Relaxed surfaces of Hf2TiN (Immm)

Miller indices refer to the conventional cell with roughly a = 3.3 Å, b = 4.1 Å, c = 9.7 Å. A slab's termination, or an adsorbate's site, needn't be the most stable one. Unless it was free, the lattice is the bulk crystal's, which may come from another functional.

A (001) slab (8 Hf, 4 N and 4 Ti atoms), relaxed in RPBE:
16
Lattice="3.3008 0 0 0 8.2714 0 0 0 22.9668" pbc="T T F"
Hf 3.29 0.311 7.532
Hf 3.29 3.849 7.615
Ti 1.64 6.188 8.828
N 1.64 8.268 8.912
N 1.64 4.117 9.023
Ti 1.64 2.054 9.285
Hf 3.29 8.107 10.492
Hf 3.29 4.273 10.599
Hf 1.64 1.899 12.378
Hf 1.64 6.337 12.485
Ti 3.29 4.119 13.692
N 3.29 2.056 13.954
N 3.29 6.175 14.066
Ti 3.29 8.256 14.149
Hf 1.64 2.323 15.362
Hf 1.64 5.861 15.445

A (001) slab with CO added as an adsorbate (1 C, 16 Hf, 8 N, 1 O and 8 Ti atoms), relaxed in RPBE with the first 16 atoms held:
34
Lattice="6.6015 0 0 0 8.2714 0 0 0 22.9668" pbc="T T F"
Hf 3.29 0.311 6.282
Hf 6.591 0.311 6.282
Hf 3.29 3.849 6.365
Hf 6.591 3.849 6.365
Ti 1.64 6.188 7.578
Ti 4.94 6.188 7.578
N 1.64 8.268 7.662
N 4.94 8.268 7.662
N 1.64 4.117 7.773
N 4.94 4.117 7.773
Ti 1.64 2.054 8.035
Ti 4.94 2.054 8.035
Hf 3.29 8.107 9.242
Hf 6.591 8.107 9.242
Hf 3.29 4.273 9.349
Hf 6.591 4.273 9.349
Hf 1.645 2.145 11.111
Hf 4.935 2.145 11.111
Hf 1.649 6.11 11.24
Hf 4.931 6.11 11.24
Ti 6.591 8.248 12.363
Ti 3.29 8.253 12.47
N 3.29 2.056 12.705
N 6.591 2.054 12.666
N 6.591 6.179 12.816
Ti 3.29 4.134 12.911
Ti 6.591 4.114 12.851
N 3.29 6.191 12.868
Hf 1.593 1.71 14.134
Hf 4.987 1.71 14.134
Hf 1.567 6.67 14.257
Hf 5.013 6.67 14.257
C 6.591 0.163 14.765
O 6.591 7.217 15.627

A (001) slab (16 Hf, 8 N and 8 Ti atoms), relaxed in RPBE with the first 16 atoms held:
32
Lattice="6.6015 0 0 0 8.2714 0 0 0 22.9668" pbc="T T F"
Hf 3.29 0.311 6.282
Hf 6.591 0.311 6.282
Hf 3.29 3.849 6.365
Hf 6.591 3.849 6.365
Ti 1.64 6.188 7.578
Ti 4.94 6.188 7.578
N 1.64 8.268 7.662
N 4.94 8.268 7.662
N 1.64 4.117 7.773
N 4.94 4.117 7.773
Ti 1.64 2.054 8.035
Ti 4.94 2.054 8.035
Hf 3.29 8.107 9.242
Hf 6.591 8.107 9.242
Hf 3.29 4.273 9.349
Hf 6.591 4.273 9.349
Hf 1.64 1.906 11.127
Hf 4.94 1.906 11.127
Hf 1.64 6.33 11.231
Hf 4.94 6.33 11.231
Ti 6.591 4.12 12.449
Ti 3.29 4.12 12.45
N 3.29 2.055 12.706
N 6.591 2.055 12.705
N 3.29 6.178 12.813
N 6.591 6.178 12.813
Ti 3.29 8.256 12.892
Ti 6.591 8.256 12.89
Hf 1.639 2.315 14.113
Hf 4.941 2.315 14.113
Hf 1.64 5.874 14.195
Hf 4.941 5.874 14.195
